Relaxed structures: Im-3m Ta(100) on Fm-3m ScS(100)

5 cells of Ta(100) on 4 of ScS(100), with [012] along [011]; the film is strained by −0.1% and −0.1% in the plane and +0.2% along its normal. The learned potential PET-MAD placed the film on the substrate, for up to three pairs of terminations. DFT then relaxed up to 6 Å on each side of the interface, with the rest of the substrate held and the rest of the film rigid, and the same atoms of each slab alone.

The strained slab of Im-3m Ta(100) alone (Ta35), relaxed in r2SCAN+rVV10:
35
Lattice="7.3609 0 0 0 7.3609 0 0 0 23.04" pbc="T T F"
Ta 2.587 0.377 6.726
Ta 5.532 1.849 6.726
Ta 1.115 3.321 6.726
Ta 4.059 4.793 6.726
Ta 7.004 6.266 6.726
Ta 0.379 1.113 8.148
Ta 3.324 2.585 8.148
Ta 6.268 4.057 8.148
Ta 1.852 5.529 8.148
Ta 4.796 7.002 8.148
Ta 2.588 0.377 9.79
Ta 5.533 1.849 9.79
Ta 1.116 3.321 9.79
Ta 4.061 4.793 9.79
Ta 7.005 6.266 9.79
Ta 0.38 1.113 11.516
Ta 3.325 2.585 11.516
Ta 6.269 4.057 11.516
Ta 1.853 5.529 11.516
Ta 4.797 7.001 11.516
Ta 2.587 0.376 13.195
Ta 5.532 1.848 13.195
Ta 1.115 3.32 13.195
Ta 4.059 4.793 13.195
Ta 7.004 6.265 13.195
Ta 0.376 1.112 14.862
Ta 3.32 2.585 14.862
Ta 6.265 4.057 14.862
Ta 1.848 5.529 14.862
Ta 4.792 7.001 14.862
Ta 2.582 0.377 16.304
Ta 5.527 1.849 16.304
Ta 1.11 3.321 16.304
Ta 4.054 4.793 16.304
Ta 6.999 6.266 16.304
